Relaxed structures: I41/amd YSi2(001) on P42/nmc HfO2(001)

4 cells of YSi2(001) on 5 of HfO2(001), with [010] along [120]; the film is strained by +0.8% and +0.8% in the plane and −1.1% along its normal. The learned potential PET-MAD placed the film on the substrate, for up to three pairs of terminations. DFT then relaxed up to 6 Å on each side of the interface, with the rest of the substrate held and the rest of the film rigid, and the same atoms of each slab alone.

The interface (35 Hf, 70 O, 32 Si and 16 Y atoms), relaxed in r2SCAN+rVV10:
153
Lattice="3.5642 7.1284 0 -7.1284 3.5642 0 0 0 46.08" pbc="T T F"
O -5.373 3.572 6.961
O -1.809 3.572 6.961
O 1.755 3.572 6.961
O -1.809 7.136 6.961
O 1.755 7.136 6.961
Hf -1.805 1.789 7.906
Hf -5.369 5.354 7.906
Hf -1.805 5.354 7.906
Hf 1.76 5.354 7.906
Hf -1.805 8.918 7.906
O -0.022 1.791 8.839
O -3.586 5.355 8.839
O -0.022 5.355 8.839
O -3.586 8.92 8.839
O -0.022 8.92 8.839
O -5.367 3.571 9.571
O -1.803 3.571 9.571
O 1.761 3.571 9.571
O -1.803 7.135 9.571
O 1.761 7.135 9.571
Hf -3.588 3.565 10.544
Hf -0.024 3.565 10.544
Hf -3.588 7.129 10.544
Hf -0.024 7.129 10.544
Hf 3.541 7.129 10.544
O -0.004 1.783 11.542
O -3.569 5.347 11.542
O -0.004 5.347 11.542
O -3.569 8.911 11.542
O -0.004 8.911 11.542
O -5.345 3.564 12.14
O -1.78 3.564 12.14
O -5.345 7.129 12.14
O -1.78 7.129 12.14
O 1.784 7.129 12.14
Hf -1.782 1.782 13.154
Hf -5.346 5.346 13.154
Hf -1.782 5.346 13.154
Hf 1.782 5.346 13.154
Hf -1.782 8.911 13.154
O -3.564 1.782 14.192
O 0 1.782 14.192
O -3.564 5.346 14.192
O 0 5.346 14.192
O -3.564 8.911 14.192
O -5.346 3.564 14.691
O -1.782 3.564 14.691
O 1.782 3.564 14.691
O -1.782 7.128 14.691
O 1.782 7.128 14.691
Hf 0 0 15.73
Hf -3.564 3.564 15.73
Hf 0 3.564 15.73
Hf -3.564 7.128 15.73
Hf 0 7.128 15.73
O -3.564 1.782 16.768
O 0 1.782 16.768
O -3.564 5.346 16.768
O 0 5.346 16.768
O -3.564 8.911 16.768
O -5.346 3.564 17.268
O -1.782 3.564 17.268
O 1.782 3.564 17.268
O -1.782 7.128 17.268
O 1.782 7.128 17.268
Hf -1.782 1.782 18.306
Hf -5.346 5.346 18.306
Hf -1.782 5.346 18.306
Hf 1.782 5.346 18.306
Hf -1.782 8.911 18.306
O 0.005 1.692 19.291
O -0.013 5.263 19.334
O -3.564 8.875 19.32
O -3.565 5.333 19.37
O 0.006 8.838 19.368
O -5.308 3.509 19.783
O -1.807 3.522 19.869
O 1.738 7.033 19.917
O -5.367 7.062 19.915
O -1.79 7.086 19.88
Hf -3.518 10.663 20.791
Hf -0.03 3.541 20.917
Hf -3.566 3.574 20.912
Hf -3.564 7.075 20.905
Hf -0.016 7.141 20.951
O -0.43 1.722 21.723
O -0.078 5.309 21.927
O -3.678 8.879 21.868
O -3.594 5.322 21.995
O -0.102 8.957 21.998
O -5.567 3.675 22.27
O -1.836 7.145 22.446
O -1.886 3.606 22.538
O 1.631 3.413 22.595
O 1.446 7.052 22.713
Hf -1.965 9.008 23.319
Hf -1.717 1.761 23.38
Hf 1.559 5.208 23.533
Hf -1.796 5.412 23.511
Hf -5.139 5.207 23.678
O 0.029 1.566 24.303
O -3.688 9.178 24.337
O -4.527 3.336 24.436
O -0.171 4.781 24.509
O -3.429 5.857 24.587
Si -3.313 2.645 25.457
Si -0.799 7.638 25.747
Si -4.278 9.189 26.027
Si 0.598 1.796 26.105
Y 0.081 4.681 26.747
Y -3.728 6.332 26.782
Y -1.755 0.906 27.499
Y -5.456 2.8 27.493
Si -2.675 3.723 27.464
Si -0.978 7.16 28.158
Si 2.558 5.341 28.447
Si 0.967 1.977 28.53
Si -4.224 4.531 29.534
Si -0.995 2.911 29.564
Si 0.77 6.289 29.641
Si -2.707 8.021 29.631
Y 0.027 0.08 30.838
Y -3.543 1.844 30.796
Y 1.802 3.659 30.913
Y -1.766 5.442 30.869
Si -0.858 2.76 31.967
Si -4.422 4.542 31.967
Si 0.924 6.324 31.967
Si -2.64 8.106 31.967
Si -1.755 0.981 33.191
Si -5.319 2.764 33.191
Si 0.027 4.546 33.191
Si -3.537 6.328 33.191
Y 0.92 1.873 34.306
Y -2.644 3.655 34.306
Y 2.702 5.437 34.306
Y -0.862 7.219 34.306
Si -1.754 0.978 35.491
Si -5.318 2.76 35.491
Si 0.028 4.542 35.491
Si -3.536 6.324 35.491
Si 0.034 0.094 36.721
Si -3.53 1.877 36.721
Si 1.816 3.659 36.721
Si -1.748 5.441 36.721
Y -0.859 2.763 37.921
Y -4.423 4.545 37.921
Y 0.923 6.327 37.921
Y -2.641 8.109 37.921
Si 0.036 0.087 39.004
Si -3.528 1.87 39.004
Si 1.818 3.652 39.004
Si -1.746 5.434 39.004

The strained slab of I41/amd YSi2(001) alone (32 Si and 16 Y atoms), relaxed in r2SCAN+rVV10:
48
Lattice="3.5642 7.1284 0 -7.1284 3.5642 0 0 0 25.92" pbc="T T F"
Si -2.753 3.372 6.561
Si -6.317 5.154 6.561
Si -0.971 6.936 6.561
Si -4.535 8.719 6.561
Y -0.079 4.263 7.644
Y -3.644 6.046 7.644
Y 1.703 7.828 7.644
Y -1.861 9.61 7.644
Si -2.752 3.373 8.824
Si -6.316 5.155 8.824
Si -0.969 6.938 8.824
Si -4.534 8.72 8.824
Si -0.971 2.479 10.076
Si -4.535 4.261 10.076
Si 0.811 6.043 10.076
Si -2.753 7.825 10.076
Y -1.862 5.153 11.275
Y -5.426 6.935 11.275
Y -0.08 8.717 11.275
Y -3.644 10.499 11.275
Si -0.968 2.479 12.343
Si -4.532 4.261 12.343
Si 0.814 6.043 12.343
Si -2.75 7.825 12.343
Si -0.083 4.264 13.568
Si -3.647 6.046 13.568
Si 1.699 7.828 13.568
Si -1.865 9.611 13.568
Y -2.754 3.373 14.683
Y -6.318 5.155 14.683
Y -0.972 6.938 14.683
Y -4.536 8.72 14.683
Si -0.082 4.26 15.868
Si -3.646 6.042 15.868
Si 1.701 7.825 15.868
Si -1.864 9.607 15.868
Si -1.858 5.159 17.098
Si -5.422 6.941 17.098
Si -0.076 8.724 17.098
Si -3.64 10.506 17.098
Y -0.969 2.481 18.297
Y -4.533 4.263 18.297
Y 0.813 6.045 18.297
Y -2.751 7.827 18.297
Si -1.856 5.152 19.38
Si -5.42 6.934 19.38
Si -0.074 8.717 19.38
Si -3.638 10.499 19.38
